Relaxed structures from a DFT study of interstitial C next to interstitial H in SiC (P63mc); 4H polytype

They can include metastable forms, forms that only their symmetry keeps from distorting, and reference structures, such as a clean host or a free molecule. Many lattices were held, and may come from another functional. Learned potentials proposed many of the starting structures, and made any amorphous part.

A supercell with the defect (49 C, 1 H and 48 Si atoms, charge -1), relaxed in r2SCAN:
98
Lattice="9.2337 5.3311 0 -9.2337 5.3311 0 0 5.3311 10.0772" pbc="T T T"
Si -3.04 5.32 0.003
Si 3.081 5.374 0.005
Si -1.417 7.99 0.01
Si -4.294 7.899 0.118
C -1.545 2.654 1.895
C 1.537 2.655 1.881
C -6.151 5.332 1.888
C -3.06 5.321 1.9
C 0.007 5.318 1.88
C 3.066 5.331 1.897
C 6.155 5.328 1.891
C -1.511 7.984 1.904
C 1.549 8.003 1.891
C 4.618 8.005 1.892
C -0.004 10.658 1.888
C -4.555 7.953 1.963
Si -0.001 1.767 2.523
Si -4.61 4.443 2.525
Si -1.528 4.428 2.521
Si 1.543 4.438 2.507
Si 4.618 4.434 2.498
Si -6.146 7.103 2.507
Si 0.015 7.092 2.512
Si 3.081 7.105 2.517
Si 6.149 7.104 2.526
Si -1.537 9.766 2.52
Si 1.541 9.777 2.514
Si -3.033 7.079 2.57
C -1.54 4.431 4.417
C 1.536 4.439 4.411
C -6.159 7.116 4.399
C -3.068 7.091 4.447
C -0.016 7.089 4.39
C 3.074 7.107 4.408
C 6.147 7.107 4.423
C -4.617 9.775 4.406
C -1.541 9.768 4.419
C 1.537 9.773 4.404
C 4.616 9.774 4.419
C -0.002 12.431 4.415
Si -0.005 5.324 5.038
Si 3.077 5.332 5.036
Si -7.696 7.998 5.037
Si -4.619 8.001 5.032
Si -1.539 7.989 5.046
Si 1.51 7.981 4.992
Si 7.694 7.989 5.041
Si -3.084 10.662 5.043
Si 0.001 10.658 5.043
Si 3.076 10.677 5.026
Si -3.078 5.318 5.061
Si 4.603 7.997 5.057
C 1.454 7.964 6.836
C -0.017 5.327 6.925
C -4.628 8.013 6.913
C -1.564 7.996 6.925
C -6.163 10.671 6.93
C -3.085 10.673 6.932
C 0.001 10.66 6.932
C 3.071 10.69 6.895
C 6.146 10.652 6.947
C -1.537 13.32 6.921
C 1.535 13.336 6.92
C 4.57 8.008 6.951
Si 1.519 6.223 7.547
Si 2.921 8.899 7.466
Si -1.553 6.221 7.567
Si -6.162 8.898 7.557
Si -3.093 8.896 7.558
Si -0.032 8.878 7.555
Si 6.166 8.869 7.583
Si -4.628 11.57 7.572
Si -1.536 11.552 7.563
Si 1.54 11.564 7.572
Si 4.608 11.576 7.564
Si 0 14.218 7.559
H 4.476 9.558 8.727
C 2.518 9.034 9.223
C 1.52 6.208 9.448
C -0.11 8.876 9.447
C 4.637 11.664 9.446
C -1.543 6.229 9.458
C -6.142 8.927 9.45
C -3.081 8.909 9.453
C 6.376 8.875 9.472
C -4.582 11.536 9.471
C -1.511 11.555 9.459
C 1.535 11.634 9.459
C 0.056 14.238 9.45
C 3.931 9.154 9.575
Si -1.588 7.994 10.075
Si 1.396 7.975 10.064
Si -4.611 8.052 10.072
Si -6.152 10.692 10.076
Si 0.028 10.654 10.06
Si 6.151 10.664 10.076
Si 9.225 10.658 10.071
Si 1.569 13.374 10.073

A supercell with the defect (49 C, 1 H and 48 Si atoms, charge -1), relaxed in HSE06:
98
Lattice="9.2337 5.3311 0 -9.2337 5.3311 0 0 5.3311 10.0772" pbc="T T T"
Si -3.039 5.319 0.003
Si 3.078 5.376 0.003
Si -1.415 7.989 0.01
Si -4.292 7.896 0.117
C -1.545 2.654 1.896
C 1.537 2.655 1.882
C -6.152 5.331 1.889
C -3.06 5.32 1.9
C 0.007 5.318 1.88
C 3.065 5.331 1.897
C 6.154 5.327 1.891
C -1.512 7.983 1.904
C 1.549 8.004 1.892
C 4.618 8.005 1.892
C -0.004 10.658 1.888
C -4.555 7.951 1.963
Si -0.001 1.767 2.523
Si -4.61 4.442 2.525
Si -1.528 4.428 2.521
Si 1.542 4.437 2.507
Si 4.616 4.432 2.494
Si -6.146 7.103 2.507
Si 0.015 7.092 2.512
Si 3.081 7.105 2.516
Si 6.148 7.103 2.525
Si -1.537 9.766 2.519
Si 1.54 9.777 2.515
Si -3.033 7.079 2.571
C -1.54 4.431 4.418
C 1.536 4.439 4.411
C -6.16 7.116 4.399
C -3.067 7.09 4.448
C -0.016 7.089 4.39
C 3.074 7.106 4.408
C 6.146 7.107 4.423
C -4.617 9.774 4.405
C -1.541 9.768 4.419
C 1.537 9.773 4.404
C 4.616 9.773 4.419
C -0.002 12.431 4.415
Si -0.005 5.324 5.038
Si 3.077 5.331 5.035
Si -7.696 7.997 5.036
Si -4.619 8.001 5.03
Si -1.539 7.989 5.046
Si 1.51 7.981 4.992
Si 7.693 7.988 5.041
Si -3.084 10.661 5.042
Si 0.001 10.657 5.044
Si 3.076 10.676 5.025
Si -3.078 5.317 5.062
Si 4.603 7.997 5.057
C 1.456 7.964 6.838
C -0.017 5.327 6.925
C -4.628 8.012 6.913
C -1.563 7.996 6.925
C -6.163 10.671 6.93
C -3.085 10.673 6.932
C 0.001 10.66 6.933
C 3.071 10.69 6.894
C 6.145 10.652 6.948
C -1.537 13.32 6.921
C 1.535 13.336 6.92
C 4.569 8.008 6.953
Si 1.519 6.224 7.547
Si 2.924 8.902 7.469
Si -1.553 6.221 7.568
Si -6.162 8.898 7.557
Si -3.093 8.895 7.558
Si -0.03 8.878 7.556
Si 6.165 8.867 7.584
Si -4.628 11.569 7.572
Si -1.536 11.552 7.563
Si 1.54 11.563 7.573
Si 4.607 11.575 7.564
Si 0 14.219 7.559
H 4.482 9.569 8.726
C 2.521 9.043 9.227
C 1.521 6.21 9.449
C -0.109 8.876 9.448
C 4.633 11.665 9.445
C -1.546 6.228 9.458
C -6.142 8.928 9.45
C -3.081 8.908 9.452
C 6.376 8.873 9.471
C -4.581 11.532 9.47
C -1.511 11.554 9.459
C 1.533 11.638 9.459
C 0.056 14.24 9.45
C 3.937 9.154 9.574
Si -1.588 7.993 10.075
Si 1.398 7.978 10.065
Si -4.612 8.053 10.071
Si -6.152 10.692 10.075
Si 0.031 10.654 10.059
Si 6.143 10.661 10.074
Si 9.223 10.661 10.07
Si 1.568 13.376 10.073

A supercell with the defect (49 C, 1 H and 48 Si atoms, charge -1), relaxed in PBEsol:
98
Lattice="9.2337 5.3311 0 -9.2337 5.3311 0 0 5.3311 10.0772" pbc="T T T"
Si -1.59 2.661 0
Si -3.038 5.321 0.005
Si -6.152 5.36 -0.001
Si 3.079 5.392 0.009
Si -1.413 7.989 0.012
Si -4.287 7.895 0.118
C -1.545 2.654 1.896
C 1.536 2.654 1.884
C -6.152 5.332 1.889
C -3.061 5.321 1.9
C 0.007 5.318 1.879
C 3.066 5.331 1.897
C 6.154 5.328 1.891
C -1.514 7.984 1.905
C 1.548 8.003 1.892
C 4.618 8.005 1.893
C -0.005 10.658 1.889
C -4.559 7.954 1.963
Si -0.002 1.765 2.525
Si -4.61 4.444 2.525
Si -1.528 4.429 2.521
Si 1.542 4.437 2.507
Si 4.617 4.434 2.495
Si -6.148 7.103 2.508
Si 0.015 7.091 2.511
Si 3.082 7.105 2.517
Si 6.148 7.103 2.527
Si -1.538 9.766 2.52
Si 1.54 9.778 2.514
Si -3.032 7.079 2.571
C -1.54 4.431 4.417
C 1.536 4.438 4.41
C -6.16 7.116 4.399
C -3.068 7.09 4.449
C -0.018 7.088 4.389
C 3.074 7.105 4.408
C 6.146 7.107 4.424
C -4.618 9.774 4.404
C -1.542 9.768 4.419
C 1.537 9.773 4.404
C 4.616 9.773 4.419
C -0.003 12.43 4.416
Si -0.005 5.323 5.039
Si 3.076 5.331 5.036
Si -7.697 7.997 5.037
Si -4.619 8.001 5.031
Si -1.539 7.989 5.047
Si 1.509 7.98 4.988
Si 7.693 7.988 5.041
Si -3.084 10.661 5.043
Si 0.001 10.656 5.045
Si 3.077 10.676 5.025
Si -3.078 5.317 5.062
Si 4.603 7.997 5.057
C 1.454 7.961 6.836
C -0.018 5.326 6.926
C -4.628 8.012 6.913
C -1.563 7.995 6.926
C -6.164 10.67 6.93
C -3.085 10.673 6.932
C 0.002 10.659 6.934
C 3.074 10.69 6.896
C 6.145 10.651 6.949
C -1.539 13.32 6.921
C 1.534 13.334 6.921
C 4.568 8.008 6.953
Si 1.519 6.222 7.549
Si 2.926 8.898 7.458
Si -1.553 6.221 7.569
Si -6.162 8.897 7.558
Si -3.093 8.895 7.559
Si -0.029 8.877 7.558
Si 6.163 8.868 7.584
Si -4.629 11.568 7.572
Si -1.537 11.552 7.564
Si 1.541 11.561 7.572
Si 4.609 11.575 7.564
Si -0.002 14.217 7.559
H 4.491 9.582 8.703
C 2.519 9.04 9.227
C 1.522 6.207 9.449
C -6.14 8.927 9.45
C -0.109 8.875 9.448
C 4.637 11.665 9.448
C 0.057 14.239 9.449
C -1.545 6.228 9.459
C -3.079 8.91 9.452
C 6.377 8.878 9.47
C -4.584 11.534 9.469
C -1.509 11.554 9.459
C 1.536 11.636 9.459
C 3.931 9.155 9.558
Si 1.394 7.971 10.071
Si -4.61 8.057 10.074
Si 0.032 10.651 10.06
Si 6.146 10.662 10.076
Si 9.222 10.658 10.072
Si 1.571 13.379 10.075

A supercell with the defect (49 C, 1 H and 48 Si atoms, charge -1), relaxed in RPBE:
98
Lattice="9.2337 5.3311 0 -9.2337 5.3311 0 0 5.3311 10.0772" pbc="T T T"
Si -1.591 2.661 0
Si -3.039 5.321 0.004
Si -6.152 5.361 -0.001
Si 3.077 5.389 0.008
Si -1.412 7.988 0.013
Si -4.285 7.892 0.119
C -1.545 2.654 1.897
C 1.537 2.654 1.884
C -6.152 5.332 1.889
C -3.061 5.321 1.9
C 0.007 5.318 1.879
C 3.066 5.331 1.897
C 6.154 5.328 1.891
C -1.513 7.984 1.905
C 1.549 8.004 1.892
C 4.618 8.005 1.893
C -0.005 10.658 1.888
C -4.558 7.953 1.964
Si -0.002 1.766 2.525
Si -4.61 4.444 2.525
Si -1.528 4.428 2.521
Si 1.542 4.437 2.508
Si 4.617 4.434 2.495
Si -6.148 7.103 2.508
Si 0.015 7.091 2.511
Si 3.082 7.105 2.518
Si 6.148 7.103 2.527
Si -1.538 9.766 2.52
Si 1.54 9.778 2.514
Si -3.032 7.078 2.571
C -1.54 4.431 4.417
C 1.536 4.438 4.41
C -6.16 7.116 4.398
C -3.068 7.09 4.449
C -0.018 7.088 4.389
C 3.074 7.106 4.408
C 6.146 7.107 4.423
C -4.618 9.775 4.403
C -1.542 9.768 4.418
C 1.537 9.773 4.404
C 4.616 9.773 4.418
C -0.003 12.43 4.415
Si -0.005 5.324 5.039
Si 3.076 5.331 5.036
Si -7.697 7.997 5.037
Si -4.619 8.001 5.03
Si -1.539 7.989 5.046
Si 1.51 7.98 4.988
Si 7.693 7.988 5.041
Si -3.084 10.661 5.042
Si 0.001 10.657 5.044
Si 3.077 10.677 5.024
Si -3.078 5.317 5.062
Si 4.603 7.997 5.056
C 1.454 7.961 6.836
C -0.018 5.327 6.926
C -4.628 8.012 6.913
C -1.563 7.995 6.926
C -6.164 10.67 6.93
C -3.085 10.673 6.932
C 0.002 10.659 6.934
C 3.074 10.691 6.894
C 6.145 10.651 6.948
C -1.538 13.32 6.921
C 1.535 13.335 6.921
C 4.569 8.008 6.952
Si 1.519 6.223 7.548
Si 2.926 8.899 7.46
Si -1.553 6.221 7.569
Si -6.162 8.897 7.557
Si -3.093 8.895 7.558
Si -0.029 8.877 7.558
Si 6.163 8.868 7.583
Si -4.629 11.568 7.572
Si -1.536 11.552 7.564
Si 1.541 11.562 7.573
Si 4.608 11.575 7.564
Si -0.001 14.218 7.559
H 4.486 9.573 8.71
C 2.516 9.042 9.227
C 1.522 6.208 9.449
C -6.141 8.928 9.45
C -0.111 8.875 9.448
C 4.635 11.666 9.447
C 0.057 14.24 9.449
C -1.546 6.228 9.459
C -3.08 8.91 9.452
C 6.38 8.877 9.47
C -4.584 11.533 9.469
C -1.509 11.554 9.459
C 1.534 11.638 9.459
C 3.936 9.154 9.565
Si 1.393 7.972 10.071
Si -4.611 8.057 10.074
Si 0.032 10.651 10.06
Si 6.144 10.661 10.075
Si 9.222 10.659 10.072
Si 1.571 13.379 10.075
